Relaxed surfaces of Ta2S (Pbcm)

Miller indices refer to the conventional cell with roughly a = 7.4 Å, b = 5.6 Å, c = 15.2 Å. A slab's termination, or an adsorbate's site, needn't be the most stable one. Unless it was free, the lattice is the bulk crystal's, which may come from another functional.

A (021) slab (48 S and 96 Ta atoms), relaxed in r2SCAN:
144
Lattice="7.3862 0 0 0 31.0165 0 0 0 26.0352" pbc="T T F"
S 3.321 17.514 7.318
Ta 0.136 19.535 7.409
S 6.58 8.633 7.635
S 4.33 25.867 7.608
Ta 0.492 4.576 7.827
S 3.167 10.091 7.95
S 3.354 21.554 7.898
S 4.461 29.704 8.275
S 3.143 14.017 8.432
Ta 1.18 17.051 8.442
Ta 5.529 17.932 8.447
S 4.463 1.924 8.493
S 6.498 15.558 8.499
S 1.208 0.313 8.607
Ta 6.844 2.028 8.597
Ta 5.506 20.756 8.827
Ta 6.424 25.234 8.781
Ta 2.035 26.162 8.792
Ta 2.228 2.789 8.991
Ta 1.032 9.476 8.951
Ta 2.875 19.324 8.964
Ta 1.179 21.563 9.038
Ta 5.436 10.353 9.132
Ta 4.903 4.22 9.237
Ta 4.599 27.583 9.29
Ta 2.085 29.025 9.292
Ta 6.868 6.818 9.362
Ta 5.473 13.304 9.448
S 4.473 6.556 9.497
Ta 2.92 11.909 9.522
S 6.582 22.928 9.535
Ta 6.652 29.939 9.522
Ta 2.233 5.616 9.583
Ta 0.936 14.222 9.645
Ta 0.1 19.161 10.067
Ta 7.351 27.34 10.202
Ta 0.037 4.039 10.422
Ta 0.185 11.627 10.436
S 3.036 24.664 10.408
S 1.485 7.796 10.533
Ta 6.754 16.556 10.919
S 4.429 9.153 10.969
Ta 0.663 1.244 11.075
Ta 0.648 24.523 11.108
Ta 2.144 17.53 11.173
Ta 4.757 19.049 11.182
Ta 5.246 2.251 11.283
Ta 5.297 25.504 11.408
S 3.13 29.216 11.42
S 4.349 13.663 11.54
S 4.388 16.609 11.468
Ta 6.796 8.928 11.584
Ta 2.127 20.487 11.58
Ta 6.727 21.479 11.609
Ta 2.588 26.841 11.573
S 6.018 30.823 11.641
S 3.024 1.233 11.724
Ta 2.624 3.672 11.762
S 1.42 15.156 11.761
Ta 5.267 5.235 11.872
Ta 2.168 9.914 11.895
Ta 4.92 11.34 11.885
S 4.367 21.316 12.122
Ta 5.384 28.372 12.106
Ta 6.735 13.749 12.235
Ta 0.763 29.302 12.187
Ta 0.692 6.16 12.255
Ta 2.141 12.781 12.323
S 1.336 22.709 12.71
S 3.055 5.862 12.806
Ta 0.006 18.836 12.756
Ta 0.134 26.618 12.98
Ta 7.252 3.381 13.055
S 4.332 24.138 13.229
S 6.051 7.291 13.325
Ta 7.381 11.164 13.279
Ta 5.245 17.218 13.712
Ta 6.624 0.697 13.848
Ta 0.652 16.25 13.8
Ta 6.694 23.84 13.781
Ta 2.002 1.628 13.93
S 3.019 8.684 13.913
Ta 5.218 20.086 14.14
Ta 2.466 18.659 14.151
Ta 2.119 24.764 14.163
S 5.966 14.843 14.274
Ta 4.762 26.327 14.273
S 4.363 28.766 14.311
Ta 0.659 8.521 14.426
S 1.368 30.193 14.395
Ta 4.798 3.159 14.462
Ta 5.259 9.512 14.456
S 3.038 16.337 14.496
Ta 0.591 21.072 14.451
S 4.256 0.783 14.615
Ta 2.089 4.495 14.627
S 2.998 13.39 14.567
Ta 2.14 27.748 14.752
Ta 6.739 5.477 14.927
Ta 2.629 10.951 14.853
Ta 5.242 12.469 14.862
Ta 6.723 28.756 14.96
Ta 0.632 13.443 15.116
S 2.958 20.847 15.066
S 5.901 22.203 15.502
S 4.35 5.336 15.627
Ta 7.201 18.373 15.6
Ta 7.349 25.961 15.613
Ta 0.035 2.66 15.833
Ta 7.286 10.839 15.968
Ta 6.45 15.778 16.39
Ta 0.734 0.06 16.513
S 0.805 7.072 16.5
Ta 4.467 18.091 16.513
S 2.913 23.443 16.538
Ta 5.153 24.383 16.452
Ta 1.913 16.696 16.587
Ta 5.302 0.974 16.743
Ta 2.788 2.417 16.745
Ta 0.519 23.181 16.673
Ta 2.483 25.78 16.798
Ta 1.95 19.647 16.903
Ta 6.207 8.437 16.997
Ta 5.158 27.211 17.044
Ta 4.511 10.675 17.071
Ta 6.354 20.523 17.084
Ta 5.351 3.837 17.243
Ta 1.88 9.244 17.208
Ta 0.962 4.766 17.254
Ta 0.542 27.971 17.439
S 6.178 29.686 17.428
S 0.888 14.441 17.536
S 2.923 28.076 17.542
Ta 1.857 12.067 17.589
Ta 6.206 12.948 17.593
S 4.243 15.982 17.603
S 2.926 0.296 17.76
S 4.032 8.445 18.137
S 4.219 19.909 18.085
Ta 6.894 25.424 18.209
S 3.056 4.133 18.427
S 0.806 21.366 18.4
Ta 7.25 10.464 18.626
S 4.065 12.486 18.718

A (023) slab (60 S and 120 Ta atoms), relaxed in r2SCAN with the first 66 atoms held:
180
Lattice="7.3862 0 0 0 34.848 0 0 0 28.0367" pbc="T T F"
S 4.339 15.388 12.146
S 3.048 32.812 12.146
Ta 2.085 5.688 12.163
Ta 5.302 23.112 12.163
S 3.048 9.979 12.366
Ta 2.085 14.287 12.366
S 4.339 27.403 12.366
Ta 5.302 31.711 12.366
Ta 6.68 6.537 12.633
Ta 0.706 23.961 12.633
Ta 0.706 0.929 12.744
Ta 6.68 18.353 12.744
Ta 0.065 3.699 12.75
Ta 7.321 12.367 12.828
Ta 6.68 15.138 12.835
S 1.313 16.745 12.789
Ta 7.321 21.123 12.75
Ta 0.065 29.792 12.828
Ta 0.706 32.562 12.835
S 6.073 34.169 12.789
Ta 0.706 9.529 12.945
Ta 6.68 26.953 12.945
Ta 5.302 1.779 13.212
S 4.339 6.087 13.212
Ta 2.085 19.203 13.212
S 3.048 23.511 13.212
S 3.048 0.678 13.432
Ta 5.302 10.378 13.415
S 4.339 18.102 13.432
Ta 2.085 27.802 13.415
Ta 2.584 2.99 14.034
S 1.313 7.354 14.018
Ta 2.584 11.719 14.003
Ta 4.803 20.414 14.034
S 6.073 24.778 14.018
Ta 4.803 29.143 14.003
Ta 5.302 4.33 14.621
S 3.048 14.03 14.604
Ta 2.085 21.754 14.621
S 4.339 31.454 14.604
S 4.339 8.621 14.825
Ta 5.302 12.93 14.825
S 3.048 26.045 14.825
Ta 2.085 30.354 14.825
Ta 0.706 5.179 15.091
Ta 6.68 22.603 15.091
Ta 7.321 2.341 15.208
S 6.073 15.387 15.247
Ta 0.706 16.995 15.202
Ta 0.065 19.765 15.208
S 1.313 32.811 15.247
Ta 6.68 34.419 15.202
Ta 0.065 11.01 15.287
Ta 0.706 13.78 15.293
Ta 7.321 28.434 15.287
Ta 6.68 31.204 15.293
Ta 6.68 8.171 15.403
Ta 0.706 25.595 15.403
Ta 2.085 0.421 15.67
S 3.048 4.73 15.67
Ta 5.302 17.845 15.67
S 4.339 22.154 15.67
Ta 2.085 9.021 15.874
S 3.048 16.744 15.89
Ta 5.302 26.445 15.874
S 4.339 34.168 15.89
S 3.086 13.124 7.291
S 4.301 30.548 7.291
S 6.127 2.246 7.772
S 1.259 19.67 7.772
Ta 6.958 6.377 8.044
Ta 0.428 23.801 8.044
S 2.912 3.45 8.052
Ta 0.551 3.726 8.078
S 4.474 20.874 8.052
Ta 6.835 21.15 8.078
Ta 0.928 12.38 8.326
Ta 6.458 29.804 8.326
Ta 5.262 13.161 8.643
Ta 2.124 30.585 8.643
Ta 5.158 4.372 8.673
Ta 2.229 21.796 8.673
S 1.054 10.09 8.953
S 6.332 27.514 8.953
S 2.939 16.645 9.152
S 4.447 34.069 9.152
Ta 2.464 5.553 9.35
Ta 4.923 22.977 9.35
Ta 2.756 14.3 9.397
Ta 4.63 31.724 9.397
S 4.332 11.253 9.787
S 3.054 28.677 9.787
Ta 5.237 15.688 9.989
Ta 2.15 33.112 9.989
Ta 5.181 6.853 10.075
Ta 2.205 24.277 10.075
S 1.186 0.625 10.2
Ta 0.566 7.961 10.162
S 6.201 18.049 10.2
Ta 6.821 25.385 10.162
Ta 6.657 2.271 10.297
Ta 0.017 13.87 10.336
Ta 0.729 19.695 10.297
Ta 7.37 31.294 10.336
Ta 7.335 5.053 10.395
S 2.926 7.655 10.438
Ta 0.051 22.477 10.395
S 4.461 25.079 10.438
Ta 6.641 10.952 10.474
Ta 0.786 16.517 10.455
Ta 0.745 28.376 10.474
Ta 6.6 33.941 10.455
Ta 2.094 3.051 10.704
Ta 5.292 20.475 10.704
S 4.326 1.939 10.927
Ta 2.07 11.726 10.931
S 3.061 19.363 10.927
Ta 5.316 29.15 10.931
S 6.023 8.76 11.501
Ta 4.777 13.022 11.55
S 1.364 26.184 11.501
Ta 2.609 30.446 11.55
Ta 4.716 4.296 11.575
Ta 2.67 21.72 11.575
Ta 4.725 10.435 16.399
Ta 2.661 27.859 16.399
Ta 4.771 1.688 16.489
Ta 2.616 19.112 16.489
S 5.997 5.968 16.552
S 1.389 23.392 16.552
Ta 2.06 2.99 17.107
Ta 5.326 20.414 17.107
S 4.357 12.742 17.242
S 3.029 30.166 17.242
Ta 2.115 11.658 17.306
Ta 5.271 29.082 17.306
Ta 6.631 3.767 17.558
S 2.892 7.089 17.644
Ta 7.31 9.671 17.608
Ta 6.614 15.618 17.581
Ta 0.755 21.191 17.558
S 4.494 24.513 17.644
Ta 0.076 27.095 17.608
Ta 0.772 33.042 17.581
Ta 0.008 0.846 17.7
Ta 6.713 12.445 17.708
Ta 7.378 18.27 17.7
Ta 0.673 29.869 17.708
Ta 0.537 6.772 17.9
S 1.195 14.099 17.882
Ta 6.85 24.196 17.9
S 6.191 31.523 17.882
Ta 5.14 7.919 17.973
Ta 2.246 25.343 17.973
Ta 2.162 16.451 18.052
Ta 5.224 33.875 18.052
S 4.324 3.46 18.249
S 3.062 20.884 18.249
Ta 2.744 0.422 18.647
Ta 4.643 17.846 18.647
Ta 2.411 9.206 18.698
Ta 4.975 26.63 18.698
S 4.473 15.5 18.903
S 2.913 32.924 18.903
S 1.032 4.636 19.086
S 6.355 22.06 19.086
Ta 5.069 10.505 19.223
Ta 2.317 27.929 19.223
Ta 5.255 1.555 19.395
Ta 2.131 18.979 19.395
Ta 0.922 2.342 19.71
Ta 6.465 19.766 19.71
Ta 0.395 11.037 19.9
Ta 6.991 28.461 19.9
Ta 6.889 8.475 19.982
S 2.823 11.362 19.959
Ta 0.497 25.899 19.982
S 4.563 28.786 19.959
S 3.081 1.602 20.75
S 4.305 19.026 20.75
